Relaxed structures: Sn3O4

One point defect at a time was put into Sn3O4: O vacancy (site 2 of 2); Sn vacancy (6-fold site). The perfect cell has 42 atoms. Its lattice was held, and the atoms relaxed.

A neutral O vacancy (site 2 of 2) in Sn3O4 (Pbam), 42-atom cell, relaxed in r2SCAN:
41
Lattice="7.6914 0 3.2349 0 9.3043 0 0 0 9.7046" pbc="T T T"
Sn 0.091 9.272 0.125
Sn 0.782 2.993 1.609
O 2.903 3.691 1.605
Sn 3.269 7.426 1.598
Sn 0.025 0.004 3.141
O 1.3 1.662 3.222
O 5.133 3.046 3.211
Sn 3.825 4.614 3.232
O 2.569 6.247 3.232
O 6.348 7.692 3.207
Sn 4.625 1.699 4.848
Sn 0.782 2.937 4.85
O 4.817 5.567 4.839
Sn 6.803 6.337 4.827
Sn 2.992 7.626 4.835
O 0.934 8.324 4.833
O 6.665 1.09 4.86
O 2.879 3.71 4.853
O 6.363 7.699 6.448
Sn 0.001 0.004 6.463
O 1.294 1.596 6.463
O 5.118 3.04 6.469
Sn 3.833 4.641 6.468
O 2.567 6.266 6.451
O 6.783 0.953 8.047
Sn 4.687 1.679 8.072
Sn 0.777 2.927 8.083
O 2.889 3.677 8.071
O 4.783 5.6 8.083
Sn 6.868 6.375 8.067
Sn 3.021 7.589 8.076
O 0.916 8.25 8.057
O 1.321 1.677 9.705
O 5.153 3.023 9.71
Sn 3.837 4.601 9.678
O 2.562 6.231 9.683
O 6.384 7.712 9.694
Sn 4.725 1.659 11.332
O 4.712 5.706 11.305
Sn 6.976 6.427 11.313
O 6.823 0.942 11.376

A neutral O vacancy (site 2 of 2) in Sn3O4 (Pbam), 42-atom cell, relaxed in PBEsol:
41
Lattice="7.2866 0 3.2504 0 9.4209 0 0 0 9.7513" pbc="T T T"
Sn 0.172 9.349 0.146
Sn 0.528 3.011 1.626
O 2.658 3.789 1.618
Sn 3.325 7.54 1.597
O 1.186 1.717 3.249
O 4.835 3.029 3.239
Sn 3.624 4.685 3.241
O 2.483 6.408 3.229
O 6.049 7.694 3.184
Sn 6.647 6.402 4.82
Sn 3.04 7.728 4.848
O 0.955 8.484 4.843
O 6.226 1.027 4.908
Sn 4.178 1.727 4.873
Sn 0.533 2.977 4.882
O 2.634 3.817 4.868
O 4.657 5.593 4.858
Sn 7.241 0.043 6.468
O 1.182 1.685 6.495
O 4.804 3.017 6.503
Sn 3.633 4.705 6.493
O 2.472 6.407 6.47
O 6.084 7.737 6.454
O 6.292 0.921 8.125
Sn 4.153 1.737 8.122
Sn 0.496 2.94 8.137
O 2.651 3.774 8.109
O 4.627 5.628 8.112
Sn 6.731 6.463 8.095
Sn 3.118 7.68 8.097
O 0.999 8.407 8.062
Sn 3.629 4.672 9.727
O 2.481 6.394 9.726
O 6.083 7.733 9.742
Sn 7.277 0.005 9.763
O 1.227 1.784 9.76
O 4.837 3.003 9.753
Sn 4.269 1.692 11.394
O 4.59 5.692 11.352
Sn 6.858 6.492 11.351
O 6.395 0.905 11.454

A neutral Sn vacancy (6-fold site) in Sn3O4 (Pbam), 42-atom cell, relaxed in r2SCAN:
{"group": "P-1", "cell": {"a": 8.344, "b": 9.304, "c": 9.705, "alpha": 90.0, "beta": 112.81, "gamma": 90.0}, "sites": [["O", "2i", 0.1008, 0.1482, 0.2287], ["O", "2i", 0.1082, 0.1469, 0.8403], ["O", "2i", 0.1224, 0.1004, 0.5406], ["O", "2i", 0.1612, 0.7509, 0.0532], ["O", "2i", 0.1795, 0.8242, 0.3935], ["O", "2i", 0.1845, 0.8273, 0.7257], ["O", "2i", 0.3144, 0.332, 0.1024], ["O", "2i", 0.3432, 0.3216, 0.4555], ["O", "2i", 0.3508, 0.5875, 0.2939], ["O", "2i", 0.3644, 0.589, 0.9395], ["O", "2i", 0.365, 0.3149, 0.7845], ["O", "2i", 0.3841, 0.5977, 0.6334], ["Sn", "1h", 0.5, 0.5, 0.5], ["Sn", "2i", 0.0012, 0.0002, 0.6707], ["Sn", "2i", 0.0858, 0.6775, 0.2083], ["Sn", "2i", 0.0974, 0.678, 0.8495], ["Sn", "2i", 0.1293, 0.6842, 0.544], ["Sn", "2i", 0.364, 0.1851, 0.2862], ["Sn", "2i", 0.3719, 0.1779, 0.9627], ["Sn", "2i", 0.3932, 0.1685, 0.6285], ["Sn", "2i", 0.4769, 0.5082, 0.1584]]}

A neutral Sn vacancy (6-fold site) in Sn3O4 (Pbam), 42-atom cell, relaxed in PBEsol:
{"group": "P-1", "cell": {"a": 7.979, "b": 9.421, "c": 9.751, "alpha": 90.0, "beta": 114.04, "gamma": 90.0}, "sites": [["O", "2i", 0.1114, 0.1394, 0.2279], ["O", "2i", 0.1226, 0.1388, 0.8488], ["O", "2i", 0.1286, 0.1005, 0.5424], ["O", "2i", 0.1616, 0.7481, 0.0532], ["O", "2i", 0.1789, 0.8212, 0.3924], ["O", "2i", 0.1846, 0.8233, 0.7249], ["O", "2i", 0.3092, 0.3299, 0.1006], ["O", "2i", 0.34, 0.3204, 0.4532], ["O", "2i", 0.3458, 0.5889, 0.2928], ["O", "2i", 0.3618, 0.3163, 0.783], ["O", "2i", 0.3634, 0.5923, 0.9387], ["O", "2i", 0.3775, 0.5974, 0.6311], ["Sn", "1h", 0.5, 0.5, 0.5], ["Sn", "2i", 0.0024, 0.0003, 0.6719], ["Sn", "2i", 0.067, 0.6813, 0.2004], ["Sn", "2i", 0.0811, 0.6809, 0.8446], ["Sn", "2i", 0.1045, 0.687, 0.5348], ["Sn", "2i", 0.3897, 0.1872, 0.2939], ["Sn", "2i", 0.4024, 0.1834, 0.9727], ["Sn", "2i", 0.4158, 0.175, 0.6356], ["Sn", "2i", 0.4747, 0.5076, 0.1586]]}
